Relaxed structures: Pm-3m LuMg(100) on Fm-3m Cu(100)

1 cell of LuMg(100) on 2 of Cu(100), with [001] along [001]; the film is strained by −3.8% and −3.8% in the plane and +4.7% along its normal. The learned potential PET-MAD placed the film on the substrate, for up to three pairs of terminations. DFT then relaxed up to 6 Å on each side of the interface, with the rest of the substrate held and the rest of the film rigid, and the same atoms of each slab alone.

The interface (14 Cu, 4 Lu and 4 Mg atoms), relaxed in r2SCAN+rVV10:
22
Lattice="2.5239 2.5239 0 -2.5239 2.5239 0 0 0 40.32" pbc="T T F"
Cu 0 2.523 7.018
Cu 0 5.047 7.018
Cu -1.263 3.784 8.736
Cu 1.261 3.784 8.736
Cu 0.001 0.001 10.514
Cu 0.001 2.525 10.514
Cu -1.262 1.262 12.268
Cu 1.262 1.262 12.268
Cu 0 0 14.031
Cu 0 2.524 14.031
Cu -1.262 1.263 15.802
Cu 1.262 1.263 15.801
Cu -0.001 0.001 17.588
Cu 0 2.525 17.588
Lu -1.265 1.267 19.76
Mg 1.258 1.268 21.881
Lu -1.266 1.269 23.883
Mg 1.258 1.269 25.817
Lu -1.266 1.269 27.758
Mg 1.26 1.268 29.656
Lu -1.264 1.269 31.59
Mg 1.258 1.268 33.589

The strained slab of Pm-3m LuMg(100) alone (4 Lu and 4 Mg atoms), relaxed in r2SCAN+rVV10:
8
Lattice="2.5239 2.5239 0 -2.5239 2.5239 0 0 0 26.88" pbc="T T F"
Lu -1.27 1.274 6.736
Mg 1.254 1.274 8.58
Lu -1.27 1.273 10.461
Mg 1.253 1.274 12.419
Lu -1.271 1.274 14.36
Mg 1.255 1.273 16.258
Lu -1.269 1.273 18.192
Mg 1.254 1.272 20.191

The interface (14 Cu, 4 Lu and 4 Mg atoms), relaxed in r2SCAN+rVV10:
22
Lattice="2.5239 2.5239 0 -2.5239 2.5239 0 0 0 40.32" pbc="T T F"
Cu 0 2.523 7.207
Cu 0 5.047 7.207
Cu -1.263 3.784 8.925
Cu 1.261 3.784 8.925
Cu 0.001 0.001 10.703
Cu 0.001 2.525 10.703
Cu -1.262 1.262 12.457
Cu 1.262 1.262 12.457
Cu -2.522 2.524 14.209
Cu 0.002 2.526 14.21
Cu -1.261 1.262 15.969
Cu -1.259 3.786 15.976
Cu 0.002 0.003 17.733
Cu 0.005 2.524 17.734
Mg -1.251 3.778 19.67
Lu -1.247 1.249 21.636
Mg -1.244 3.772 23.545
Lu -1.246 1.25 25.441
Mg -1.246 3.773 27.382
Lu -1.249 1.249 29.283
Mg -1.244 3.776 31.193
Lu -1.243 1.25 33.113

The strained slab of Pm-3m LuMg(100) alone (4 Lu and 4 Mg atoms), relaxed in r2SCAN+rVV10:
8
Lattice="2.5239 2.5239 0 -2.5239 2.5239 0 0 0 26.88" pbc="T T F"
Mg -1.246 3.773 6.56
Lu -1.246 1.249 8.631
Mg -1.246 3.773 10.591
Lu -1.246 1.25 12.511
Mg -1.246 3.773 14.453
Lu -1.249 1.249 16.354
Mg -1.244 3.776 18.264
Lu -1.243 1.25 20.183
